Relaxed point defects in CaNb2O4 (Pbcn)

Each is one defect in a periodic cell, named by the atoms that it adds and removes. Nearby atoms may have rearranged, and its site needn't be the most stable one. Unless it was free, the lattice is the bulk crystal's, which may come from another functional.

Nb in place of one O atom (Ca16Nb33O63, charge -1, atomic moments summing to 1.7 μB), loosely relaxed in r2SCAN:
112
Lattice="0 -11.687 0 0 -5.8435 10.1815 -11.8403 0 0" pbc="T T T"
O -4.303 -9.481 0.394
O -1.653 -9.49 0.358
O -4.236 -6.582 0.389
O -1.599 -6.548 0.378
O -4.341 -3.627 0.37
O -1.701 -3.642 0.352
O -4.229 -0.714 0.373
O -1.581 -0.73 0.355
Nb -8.852 -9.486 0.471
Nb -8.87 -6.553 0.476
Nb -8.858 -3.64 0.479
Nb -8.866 -0.728 0.471
Ca -11.804 -10.767 1.172
Ca -11.814 -4.711 1.227
Ca -5.934 -7.703 1.328
Ca -5.944 -1.833 1.289
O -10.253 -12.414 2.094
Nb -2.929 -12.442 2.064
Nb -2.931 -9.514 2.068
O -10.234 -9.397 2.14
Nb -2.929 -6.604 2.073
O -10.251 -6.481 2.14
Nb -2.984 -3.673 2.058
O -7.608 -12.381 2.194
O -7.488 -9.411 2.161
O -7.582 -6.502 2.178
O -10.158 -3.597 2.183
O -7.503 -3.588 2.17
O -4.207 -10.988 2.911
O -1.524 -10.971 2.949
O -4.281 -8.098 2.934
O -1.596 -8.082 2.944
O -4.237 -5.168 2.911
O -1.596 -5.132 2.899
O -4.324 -2.233 2.913
O -1.691 -2.243 2.902
Nb -8.984 -10.888 3.007
Nb -8.87 -7.988 3.002
Nb -8.881 -5.071 3.023
Nb -8.871 -2.144 3.046
Ca -11.803 -12.813 3.825
Ca -5.966 -9.906 3.817
Ca -11.832 -6.642 3.79
Ca -5.93 -3.993 3.806
Nb -11.604 -9.645 3.924
Nb -2.979 -13.894 4.61
Nb -2.936 -10.985 4.621
Nb -2.927 -8.051 4.621
Nb -2.955 -5.124 4.614
O -7.472 -13.921 4.679
O -7.7 -10.923 4.71
O -10.252 -8 4.669
O -7.519 -8.041 4.682
O -10.249 -5.097 4.727
O -7.588 -5.133 4.72
O -10.151 -13.919 4.764
O -4.293 -9.487 5.448
O -1.575 -9.538 5.435
O -4.251 -12.411 5.45
O -1.625 -12.444 5.479
Nb -8.987 -9.461 5.543
O -4.224 -6.589 5.451
O -1.582 -6.537 5.477
O -4.331 -3.643 5.46
O -1.688 -3.647 5.455
Nb -8.897 -12.401 5.593
Nb -8.897 -6.556 5.559
Nb -8.839 -3.639 5.576
Ca -5.954 -7.728 6.328
Ca -5.969 -13.532 6.363
Ca -11.807 -4.712 6.41
Ca -11.768 -10.809 6.571
Nb -2.979 -15.37 7.155
Nb -2.971 -12.455 7.16
Nb -2.949 -9.537 7.152
Nb -2.948 -6.601 7.153
O -7.582 -6.539 7.247
O -10.124 -15.293 7.292
O -7.466 -15.29 7.262
O -10.254 -12.416 7.319
O -7.568 -12.349 7.312
O -7.51 -9.452 7.268
O -10.188 -9.422 7.321
O -10.24 -6.504 7.256
O -4.336 -13.943 8.017
O -1.687 -13.928 8.001
O -4.248 -10.999 7.996
O -4.32 -8.097 7.986
O -1.684 -8.092 8.002
O -4.24 -5.163 8.007
O -1.589 -5.169 8.009
Nb -8.831 -13.851 8.131
O -1.633 -11.032 8.054
Nb -8.89 -10.933 8.108
Nb -8.854 -8.012 8.109
Nb -8.851 -5.095 8.112
Ca -5.905 -15.661 8.92
Ca -5.938 -9.832 8.889
Ca -11.816 -6.977 8.851
Ca -11.83 -12.853 8.971
Nb -2.94 -16.809 9.701
Nb -2.967 -13.893 9.71
Nb -2.976 -10.973 9.71
Nb -2.98 -8.044 9.695
O -10.216 -16.828 9.762
O -7.57 -16.814 9.823
O -10.127 -13.897 9.826
O -7.472 -13.896 9.822
O -10.25 -10.979 9.803
O -7.588 -10.961 9.821
O -7.485 -8.064 9.804
O -10.145 -8.049 9.813

Nb in place of one O atom (Ca16Nb33O63, charge -3), loosely relaxed in r2SCAN:
112
Lattice="0 -11.687 0 0 -5.8435 10.1815 -11.8403 0 0" pbc="T T T"
O -4.319 -9.465 0.396
O -1.654 -9.482 0.366
O -4.238 -6.571 0.392
O -1.589 -6.54 0.386
O -4.347 -3.625 0.378
O -1.691 -3.636 0.357
O -4.238 -0.706 0.384
O -1.577 -0.73 0.357
Nb -8.854 -9.489 0.472
Nb -8.875 -6.56 0.476
Nb -8.857 -3.648 0.475
Nb -8.863 -0.737 0.465
Ca -11.803 -10.765 1.196
Ca -11.813 -4.72 1.24
Ca -5.939 -7.699 1.331
Ca -5.938 -1.846 1.287
O -10.252 -12.43 2.08
Nb -2.925 -12.424 2.077
Nb -2.943 -9.508 2.068
O -10.223 -9.421 2.101
Nb -2.931 -6.599 2.079
O -10.274 -6.481 2.138
Nb -2.98 -3.662 2.064
O -7.597 -12.391 2.187
O -7.477 -9.408 2.154
O -7.59 -6.52 2.185
O -10.159 -3.597 2.184
O -7.495 -3.597 2.162
O -4.227 -10.982 2.912
O -4.298 -8.089 2.939
O -1.602 -8.081 2.948
O -4.244 -5.159 2.911
O -1.592 -5.128 2.907
O -4.335 -2.231 2.921
O -1.68 -2.228 2.907
O -1.535 -10.966 2.951
Nb -8.985 -10.895 2.997
Nb -8.898 -8.011 3.004
Nb -8.884 -5.079 3.021
Nb -8.864 -2.144 3.053
Ca -11.786 -12.764 3.83
Ca -5.974 -9.893 3.812
Ca -11.837 -6.659 3.801
Ca -5.934 -3.982 3.812
Nb -11.624 -9.614 3.881
Nb -2.978 -13.888 4.617
Nb -2.937 -10.976 4.619
Nb -2.939 -8.048 4.625
Nb -2.96 -5.116 4.618
O -7.44 -13.947 4.663
O -7.692 -10.925 4.701
O -7.514 -8.056 4.667
O -10.257 -7.982 4.694
O -10.254 -5.096 4.724
O -7.579 -5.144 4.715
O -10.145 -13.918 4.77
O -4.262 -12.399 5.454
O -1.614 -12.436 5.485
Nb -9.009 -9.478 5.521
O -4.316 -9.483 5.453
O -1.591 -9.523 5.451
Nb -8.898 -6.568 5.546
O -4.241 -6.582 5.454
O -1.588 -6.534 5.482
O -4.341 -3.639 5.47
O -1.682 -3.646 5.463
Nb -8.865 -12.406 5.597
Nb -8.831 -3.648 5.576
Ca -5.96 -7.755 6.322
Ca -5.964 -13.545 6.363
Ca -11.803 -4.719 6.409
Ca -11.765 -10.812 6.521
Nb -2.946 -9.534 7.146
Nb -2.977 -15.364 7.161
Nb -2.968 -12.45 7.163
O -7.578 -6.551 7.238
Nb -2.956 -6.596 7.158
O -10.248 -6.506 7.247
O -10.123 -15.299 7.287
O -7.452 -15.3 7.255
O -10.247 -12.424 7.305
O -7.542 -12.362 7.333
O -7.489 -9.459 7.276
O -10.187 -9.442 7.316
O -4.341 -13.938 8.021
O -1.675 -13.923 8.007
O -4.249 -10.995 8
O -4.331 -8.1 7.993
O -1.678 -8.084 8.005
O -4.248 -5.155 8.015
O -1.586 -5.164 8.014
Nb -8.827 -13.862 8.136
O -1.622 -11.023 8.053
Nb -8.881 -10.949 8.103
Nb -8.854 -8.025 8.099
Nb -8.847 -5.103 8.106
Ca -5.909 -15.649 8.931
Ca -5.935 -9.838 8.891
Ca -11.817 -6.956 8.866
Ca -11.821 -12.814 8.961
O -10.216 -16.844 9.745
Nb -2.944 -16.799 9.711
Nb -2.965 -13.883 9.712
Nb -2.97 -10.963 9.709
Nb -2.981 -8.035 9.7
O -7.563 -16.821 9.822
O -10.14 -13.903 9.82
O -7.458 -13.906 9.817
O -10.263 -10.986 9.798
O -7.577 -10.97 9.827
O -10.146 -8.057 9.805
O -7.479 -8.072 9.799

Nb in place of one O atom (Ca16Nb33O63, charge +2, atomic moments summing to 2.6 μB), loosely relaxed in r2SCAN:
112
Lattice="0 -11.687 0 0 -5.8435 10.1815 -11.8403 0 0" pbc="T T T"
O -1.633 -9.505 0.345
O -1.707 -3.656 0.342
O -1.572 -0.759 0.341
O -4.28 -9.497 0.398
O -4.21 -6.608 0.392
O -1.584 -6.564 0.369
O -4.341 -3.65 0.366
O -4.218 -0.726 0.371
Nb -8.85 -9.498 0.493
Nb -8.866 -6.562 0.496
Nb -8.85 -3.646 0.495
Nb -8.858 -0.734 0.488
Ca -11.822 -10.818 1.096
Ca -11.82 -4.707 1.202
Ca -5.904 -7.685 1.343
Ca -5.914 -1.85 1.283
Nb -2.916 -12.463 2.05
Nb -2.9 -9.531 2.059
Nb -2.893 -6.626 2.069
Nb -2.985 -3.698 2.05
O -10.23 -12.389 2.166
O -7.587 -12.375 2.207
O -10.242 -9.481 2.193
O -7.522 -9.439 2.209
O -10.245 -6.499 2.163
O -7.601 -6.53 2.209
O -10.152 -3.6 2.199
O -7.507 -3.6 2.191
O -4.171 -11.005 2.902
O -1.468 -10.994 2.944
O -4.242 -8.116 2.928
O -4.218 -5.203 2.905
O -1.582 -5.136 2.892
O -1.692 -2.279 2.882
O -4.312 -2.249 2.91
Nb -8.904 -10.939 3.03
O -1.501 -8.126 2.974
Nb -8.891 -8.003 3.027
Nb -8.883 -5.078 3.04
Nb -8.857 -2.162 3.047
Ca -0.007 -12.921 3.795
Ca -5.897 -9.935 3.815
Ca -11.828 -6.526 3.833
Ca -5.901 -4.038 3.81
Nb -11.723 -9.574 3.873
Nb -2.967 -13.912 4.605
Nb -2.913 -11.002 4.615
Nb -2.908 -8.06 4.622
Nb -2.941 -5.137 4.61
O -7.498 -13.883 4.729
O -7.635 -10.943 4.739
O -10.279 -8.051 4.696
O -7.554 -8.054 4.713
O -7.602 -5.136 4.738
O -10.131 -13.886 4.772
O -10.24 -5.084 4.757
O -4.224 -12.421 5.442
O -4.273 -9.502 5.438
O -1.552 -9.542 5.436
O -4.207 -6.598 5.438
O -1.676 -3.66 5.448
O -1.583 -12.447 5.471
O -1.573 -6.55 5.487
O -4.32 -3.655 5.457
Nb -8.887 -12.402 5.59
Nb -8.912 -9.471 5.58
Nb -8.908 -6.557 5.581
Nb -8.836 -3.635 5.594
Ca -5.928 -7.694 6.332
Ca -5.914 -13.539 6.377
Ca -11.817 -4.686 6.471
Ca -11.818 -10.791 6.612
Nb -2.945 -6.618 7.149
Nb -2.971 -15.388 7.15
Nb -2.95 -12.474 7.155
Nb -2.956 -9.553 7.15
O -10.105 -15.283 7.311
O -7.471 -15.285 7.279
O -10.233 -12.4 7.294
O -7.583 -12.353 7.27
O -10.171 -9.437 7.297
O -7.526 -9.447 7.255
O -10.224 -6.506 7.279
O -7.592 -6.547 7.258
O -4.316 -13.957 8.016
O -1.674 -13.953 7.991
O -4.239 -11.027 7.989
O -4.322 -8.113 7.979
O -1.694 -8.12 7.992
O -4.23 -5.18 8.003
O -1.593 -5.191 8.013
Nb -8.818 -13.851 8.142
O -1.624 -11.044 8.06
Nb -8.885 -10.929 8.125
Nb -8.854 -8.012 8.128
Nb -8.84 -5.095 8.128
Ca -11.831 -7.041 8.826
Ca -5.881 -15.683 8.932
Ca -5.913 -9.848 8.882
Ca -11.833 -12.9 8.98
Nb -2.932 -16.828 9.697
Nb -2.95 -13.914 9.703
Nb -2.97 -10.995 9.706
Nb -2.984 -8.064 9.687
O -10.188 -16.832 9.776
O -7.57 -16.817 9.842
O -10.104 -13.907 9.837
O -10.225 -10.984 9.809
O -7.593 -10.966 9.826
O -10.135 -8.052 9.833
O -7.494 -8.067 9.815
O -7.484 -13.902 9.851

Nb in place of one O atom (Ca16Nb33O63, charge -2, atomic moments summing to 0.8 μB), loosely relaxed in r2SCAN:
112
Lattice="0 -11.687 0 0 -5.8435 10.1815 -11.8403 0 0" pbc="T T T"
O -4.314 -9.469 0.397
O -1.65 -9.481 0.367
O -4.236 -6.569 0.388
O -1.59 -6.538 0.387
O -4.348 -3.62 0.375
O -1.695 -3.631 0.354
O -4.241 -0.705 0.375
O -1.575 -0.724 0.361
Nb -8.852 -9.495 0.469
Nb -8.871 -6.559 0.475
Nb -8.858 -3.648 0.478
Nb -8.869 -0.737 0.472
Ca -11.809 -10.763 1.178
Ca -11.819 -4.711 1.229
Ca -5.926 -7.701 1.324
Ca -5.939 -1.84 1.287
O -10.258 -12.424 2.091
Nb -2.936 -12.426 2.064
Nb -2.939 -9.506 2.07
O -10.231 -9.394 2.128
Nb -2.931 -6.597 2.077
O -10.256 -6.483 2.137
Nb -2.983 -3.66 2.059
O -7.608 -12.389 2.194
O -7.489 -9.417 2.156
O -7.58 -6.507 2.174
O -10.159 -3.602 2.186
O -7.5 -3.595 2.167
O -4.222 -10.982 2.914
O -1.527 -10.96 2.949
O -4.295 -8.088 2.938
O -1.594 -8.078 2.948
O -4.241 -5.158 2.911
O -1.593 -5.123 2.902
O -4.331 -2.225 2.92
O -1.689 -2.23 2.903
Nb -8.992 -10.889 3.008
Nb -8.87 -7.99 2.995
Nb -8.88 -5.077 3.022
Nb -8.867 -2.149 3.055
Ca -11.794 -12.808 3.825
Ca -5.971 -9.899 3.817
Ca 0 -6.632 3.79
Ca -5.93 -3.986 3.812
Nb -11.624 -9.622 3.903
Nb -2.976 -13.882 4.613
Nb -2.943 -10.974 4.621
Nb -2.933 -8.045 4.622
Nb -2.956 -5.114 4.615
O -7.45 -13.943 4.67
O -7.699 -10.925 4.706
O -7.527 -8.056 4.68
O -10.256 -7.989 4.652
O -10.246 -5.101 4.727
O -7.584 -5.146 4.718
O -10.145 -13.924 4.773
O -1.571 -9.53 5.436
O -4.254 -12.405 5.457
O -1.614 -12.431 5.479
Nb -9.014 -9.48 5.523
O -4.309 -9.48 5.451
O -4.234 -6.582 5.452
O -1.579 -6.532 5.478
O -4.334 -3.634 5.466
O -1.682 -3.64 5.459
Nb -8.874 -12.408 5.601
Nb -8.898 -6.569 5.557
Nb -8.831 -3.648 5.579
Ca -5.953 -7.748 6.325
Ca -5.96 -13.544 6.365
Ca -11.81 -4.715 6.41
Ca -11.768 -10.828 6.542
Nb -2.945 -9.526 7.145
Nb -2.975 -15.362 7.16
Nb -2.965 -12.446 7.161
O -7.582 -6.555 7.245
Nb -2.953 -6.595 7.154
O -10.12 -15.307 7.291
O -7.459 -15.306 7.263
O -10.248 -12.429 7.312
O -7.551 -12.365 7.328
O -7.5 -9.459 7.272
O -10.193 -9.445 7.316
O -10.246 -6.514 7.251
O -4.336 -13.935 8.02
O -1.676 -13.92 8.005
O -4.246 -10.991 7.994
O -4.331 -8.096 7.99
O -1.677 -8.084 8
O -4.245 -5.155 8.011
O -1.583 -5.164 8.014
Nb -8.827 -13.864 8.135
O -1.62 -11.025 8.055
Nb -8.884 -10.95 8.105
Nb -8.858 -8.027 8.103
Nb -8.85 -5.111 8.11
Ca -5.905 -15.66 8.931
Ca -5.935 -9.839 8.889
Ca -11.821 -6.969 8.86
Ca -11.824 -12.827 8.972
Nb -2.941 -16.8 9.707
Nb -2.963 -13.883 9.711
Nb -2.97 -10.959 9.706
Nb -2.982 -8.031 9.691
O -10.22 -16.84 9.759
O -7.568 -16.827 9.822
O -10.133 -13.905 9.825
O -7.466 -13.909 9.823
O -10.256 -10.99 9.802
O -7.583 -10.969 9.823
O -10.148 -8.059 9.81
O -7.487 -8.072 9.803

O in place of one Ca atom (Ca15Nb32O65, charge -2), loosely relaxed in r2SCAN:
112
Lattice="0 -11.687 0 0 -5.8435 10.1815 -11.8403 0 0" pbc="T T T"
O -1.729 -9.519 0.272
O -1.608 -6.58 0.332
O -4.363 -9.466 0.396
O -4.266 -6.554 0.377
O -4.352 -3.649 0.375
O -1.709 -3.644 0.368
O -4.316 -0.743 0.371
O -1.755 -0.74 0.388
Nb -8.773 -9.507 0.526
Nb -8.806 -6.555 0.507
Nb -8.871 -3.636 0.486
Nb -8.818 -0.72 0.496
Ca -11.832 -4.813 1.187
Ca -5.906 -7.723 1.336
Ca -5.947 -1.918 1.298
Nb -3.009 -12.434 2.072
Nb -2.939 -9.532 2.074
Nb -2.943 -6.602 2.057
Nb -2.977 -3.674 2.065
O -10.142 -12.401 2.158
O -7.557 -12.405 2.228
O -10.044 -9.469 2.182
O -7.439 -9.452 2.221
O -10.225 -6.54 2.155
O -7.548 -6.505 2.234
O -10.177 -3.629 2.167
O -7.515 -3.616 2.192
O -4.261 -10.97 2.926
O -1.676 -11.007 2.911
O -4.298 -8.095 2.935
O -1.672 -8.071 2.906
O -4.242 -5.171 2.905
O -1.578 -5.167 2.897
O -4.357 -2.259 2.939
O -1.696 -2.207 2.905
Nb -8.865 -10.942 3.036
Nb -8.835 -8.023 3.044
Nb -8.905 -5.097 3.041
Nb -8.877 -2.181 3.037
Ca -0.008 -12.538 3.618
Ca -11.822 -6.928 3.789
Ca -5.94 -4.056 3.811
Ca -5.919 -9.848 3.881
Nb -2.975 -13.884 4.605
Nb -2.955 -10.958 4.612
Nb -2.941 -8.047 4.615
Nb -2.95 -5.126 4.599
O -10.217 -13.852 4.708
O -7.541 -13.921 4.719
O -10.268 -10.979 4.734
O -10.162 -8.053 4.731
O -10.29 -5.15 4.728
O -7.605 -10.983 4.762
O -7.509 -8.061 4.752
O -7.636 -5.119 4.753
O -4.257 -12.391 5.44
O -4.238 -6.58 5.432
O -4.36 -3.634 5.435
O -1.6 -12.397 5.451
O -4.309 -9.456 5.48
O -1.65 -9.504 5.476
O -1.584 -6.539 5.461
O -1.706 -3.656 5.474
Nb -8.918 -12.419 5.583
Nb -8.89 -9.495 5.589
Nb -8.92 -6.566 5.594
Nb -8.917 -3.637 5.578
Ca -5.952 -13.534 6.312
Ca -5.934 -7.662 6.378
Ca -0.011 -4.814 6.406
Ca -11.832 -10.747 6.468
Nb -3.045 -15.37 7.133
Nb -2.989 -12.428 7.141
O -7.486 -15.286 7.221
Nb -2.949 -9.501 7.17
Nb -2.969 -6.598 7.156
O -10.173 -15.282 7.335
O -7.581 -12.367 7.261
O -10.175 -9.482 7.286
O -7.531 -9.438 7.27
O -10.274 -6.488 7.329
O -7.612 -6.547 7.267
O -10.25 -12.413 7.354
O -4.401 -13.913 7.978
O -1.787 -13.937 7.959
O -4.257 -10.976 7.989
O -1.641 -11.013 8.025
O -4.34 -8.09 7.998
O -4.324 -5.177 7.964
O -1.686 -5.149 8.002
Nb -8.804 -13.858 8.134
Nb -8.886 -10.944 8.136
Nb -8.908 -8.007 8.133
O -1.675 -7.997 8.063
Nb -8.839 -5.082 8.132
Ca -5.924 -15.613 8.894
Ca -5.924 -9.809 8.882
Ca -0.001 -13.348 9.041
Ca -11.813 -6.424 9.271
Nb -3.052 -16.832 9.69
Nb -3.043 -13.875 9.674
Nb -2.97 -10.968 9.696
Nb -3.007 -8.044 9.703
O -10.044 -16.783 9.835
O -7.507 -16.83 9.826
O -7.408 -13.894 9.823
O -10.192 -11.001 9.827
O -7.567 -10.939 9.827
O -7.496 -8.071 9.798
O -10.17 -7.99 9.831
O -9.966 -13.891 9.871
O -0.331 -15.531 10.059

O in place of one Ca atom (Ca15Nb32O65, charge -4), loosely relaxed in r2SCAN:
112
Lattice="0 -11.687 0 0 -5.8435 10.1815 -11.8403 0 0" pbc="T T T"
O -1.864 -9.486 0.368
O -4.453 -9.439 0.447
O -1.66 -6.592 0.372
O -4.305 -6.5 0.403
O -4.351 -3.626 0.409
O -1.689 -3.623 0.375
O -4.338 -0.729 0.409
O -1.773 -0.689 0.374
Nb -8.758 -9.499 0.522
Nb -8.82 -6.534 0.499
Nb -8.833 -3.638 0.488
Nb -8.743 -0.727 0.51
Ca -11.831 -4.9 1.111
Ca -5.924 -7.697 1.344
Ca -5.92 -1.936 1.326
Nb -3.001 -12.409 2.089
Nb -3 -9.504 2.094
Nb -2.968 -6.577 2.082
O -10.173 -3.631 2.148
Nb -2.955 -3.648 2.082
O -10.115 -12.4 2.158
O -7.512 -12.39 2.249
O -10.076 -9.466 2.159
O -7.442 -9.424 2.22
O -10.257 -6.533 2.162
O -7.572 -6.509 2.229
O -7.491 -3.626 2.187
O -1.676 -10.981 2.931
O -1.684 -8.043 2.921
O -1.578 -5.151 2.917
O -4.247 -5.125 2.915
O -1.673 -2.179 2.924
O -4.272 -10.973 2.962
Nb -8.855 -10.928 3.031
O -4.344 -8.07 2.968
Nb -8.863 -8.014 3.035
Nb -8.908 -5.091 3.036
Nb -8.854 -2.179 3.03
O -4.336 -2.234 2.956
Ca -11.833 -12.492 3.608
Ca -5.936 -4.018 3.822
Ca -5.913 -9.816 3.864
Ca -0.014 -6.858 3.873
Nb -2.966 -13.856 4.629
Nb -2.947 -10.935 4.64
Nb -2.968 -8.031 4.635
Nb -2.979 -5.1 4.622
O -7.484 -13.899 4.69
O -10.172 -13.842 4.701
O -10.257 -10.973 4.732
O -7.584 -10.952 4.749
O -10.172 -8.034 4.733
O -7.512 -8.049 4.729
O -10.255 -5.127 4.747
O -7.602 -5.133 4.726
O -4.308 -6.559 5.41
O -4.389 -3.588 5.435
O -4.25 -12.367 5.457
O -1.583 -12.379 5.477
O -4.335 -9.458 5.494
O -1.654 -9.483 5.507
O -1.651 -6.524 5.499
O -1.749 -3.641 5.517
Nb -8.876 -12.4 5.57
Nb -8.886 -9.483 5.579
Nb -8.895 -6.556 5.591
Nb -8.85 -3.622 5.55
Ca -5.929 -13.519 6.309
Ca -5.953 -7.704 6.367
Ca -11.823 -10.815 6.564
Ca -0.021 -4.722 6.566
O -7.454 -15.265 7.22
Nb -3.12 -15.342 7.157
O -10.026 -15.224 7.21
Nb -2.981 -12.402 7.171
Nb -2.977 -9.485 7.18
Nb -3.095 -6.584 7.159
O -10.167 -12.371 7.281
O -7.541 -12.341 7.257
O -10.154 -9.47 7.289
O -7.493 -9.431 7.251
O -10.192 -6.521 7.304
O -7.572 -6.522 7.268
O -4.434 -13.852 8.003
O -1.817 -13.912 8.036
O -4.27 -10.965 8.008
O -1.672 -10.953 8.044
O -4.402 -8.099 8.024
O -1.745 -7.967 8.046
O -4.437 -5.153 7.985
O -1.951 -5.151 7.97
Nb -8.792 -13.824 8.109
Nb -8.85 -10.929 8.124
Nb -8.853 -7.998 8.128
Nb -8.831 -5.075 8.138
O -11.726 -16.216 8.631
Ca -5.951 -15.536 8.908
Ca -5.914 -9.791 8.907
Ca -11.797 -6.545 9.208
Ca -0.156 -14.408 9.505
Nb -3.121 -16.795 9.716
Nb -3.104 -13.858 9.721
Nb -2.977 -10.947 9.72
Nb -3.025 -8.017 9.718
O -7.469 -16.813 9.828
O -7.424 -13.859 9.826
O -9.973 -13.847 9.842
O -7.54 -10.952 9.832
O -10.148 -10.941 9.813
O -7.432 -8.082 9.801
O -10.087 -7.997 9.838
O -9.957 -16.85 9.945

O in place of one Ca atom (Ca15Nb32O65, charge -3, atomic moments summing to 0.9 μB), loosely relaxed in r2SCAN:
112
Lattice="0 -11.687 0 0 -5.8435 10.1815 -11.8403 0 0" pbc="T T T"
O -1.85 -9.491 0.379
O -4.441 -9.449 0.449
O -1.644 -6.603 0.371
O -4.299 -6.507 0.414
O -4.349 -3.632 0.412
O -1.689 -3.626 0.381
O -4.328 -0.731 0.412
O -1.76 -0.703 0.382
Nb -8.766 -9.49 0.51
Nb -8.812 -6.529 0.491
Nb -8.835 -3.632 0.484
Nb -8.788 -0.712 0.493
Ca -11.828 -4.889 1.121
Ca -5.935 -1.915 1.325
Ca -5.923 -7.696 1.354
O -10.139 -12.394 2.147
Nb -3 -12.417 2.094
O -10.087 -9.452 2.142
Nb -2.995 -9.511 2.101
Nb -2.962 -6.582 2.087
Nb -2.956 -3.654 2.088
O -10.176 -3.627 2.143
O -7.547 -12.38 2.226
O -7.455 -9.427 2.212
O -10.251 -6.529 2.151
O -7.572 -6.5 2.224
O -7.498 -3.612 2.187
O -1.681 -10.984 2.934
O -1.683 -8.051 2.926
O -1.574 -5.154 2.919
O -4.24 -5.135 2.927
O -1.679 -2.186 2.932
O -4.268 -10.976 2.967
Nb -8.875 -10.921 3.02
O -4.333 -8.073 2.976
Nb -8.862 -8.01 3.029
Nb -8.908 -5.083 3.031
Nb -8.867 -2.171 3.024
O -4.338 -2.24 2.959
Ca -0.003 -12.497 3.622
Ca -0.008 -6.872 3.846
Ca -5.932 -4.017 3.818
Ca -5.917 -9.823 3.864
Nb -2.966 -13.862 4.633
Nb -2.95 -10.944 4.646
Nb -2.956 -8.034 4.642
Nb -2.965 -5.107 4.628
O -7.501 -13.896 4.687
O -10.186 -13.842 4.702
O -10.265 -10.967 4.732
O -7.601 -10.951 4.734
O -10.169 -8.028 4.727
O -7.514 -8.047 4.725
O -10.265 -5.125 4.74
O -7.612 -5.12 4.724
O -4.276 -6.563 5.433
O -4.375 -3.599 5.445
O -4.247 -12.374 5.468
O -1.588 -12.386 5.483
O -4.326 -9.455 5.498
O -1.651 -9.493 5.515
O -1.62 -6.525 5.503
O -1.733 -3.642 5.518
Nb -8.885 -12.397 5.564
Nb -8.889 -9.479 5.572
Nb -8.896 -6.554 5.584
Nb -8.863 -3.619 5.553
Ca -5.934 -13.526 6.308
Ca -5.941 -7.7 6.364
Ca 0.001 -4.734 6.477
Ca -11.822 -10.814 6.558
O -7.453 -15.261 7.214
Nb -3.098 -15.341 7.166
O -10.051 -15.247 7.25
Nb -2.98 -12.409 7.181
O -7.546 -12.339 7.246
Nb -2.971 -9.491 7.188
O -7.496 -9.428 7.246
Nb -3.047 -6.584 7.171
O -10.167 -12.376 7.288
O -10.155 -9.466 7.284
O -10.207 -6.51 7.305
O -7.575 -6.53 7.256
O -4.428 -13.866 8.004
O -1.802 -13.915 8.046
O -4.263 -10.967 8.015
O -1.674 -10.96 8.05
O -4.377 -8.09 8.023
O -4.396 -5.156 7.995
O -1.88 -5.128 7.995
Nb -8.79 -13.82 8.106
Nb -8.848 -10.926 8.119
Nb -8.856 -7.998 8.12
O -1.718 -7.98 8.06
Nb -8.815 -5.075 8.123
O -11.823 -16.218 8.656
Ca -5.943 -15.553 8.91
Ca -5.91 -9.784 8.902
Ca -11.814 -6.67 9.188
Ca -0.178 -14.279 9.579
Nb -3.101 -16.8 9.731
Nb -3.109 -13.858 9.726
Nb -2.975 -10.953 9.726
Nb -3.022 -8.025 9.728
O -7.49 -16.813 9.826
O -7.417 -13.859 9.823
O -9.971 -13.841 9.829
O -10.142 -10.941 9.811
O -7.539 -10.939 9.828
O -7.454 -8.062 9.802
O -10.104 -8.008 9.829
O -10.014 -16.801 9.879
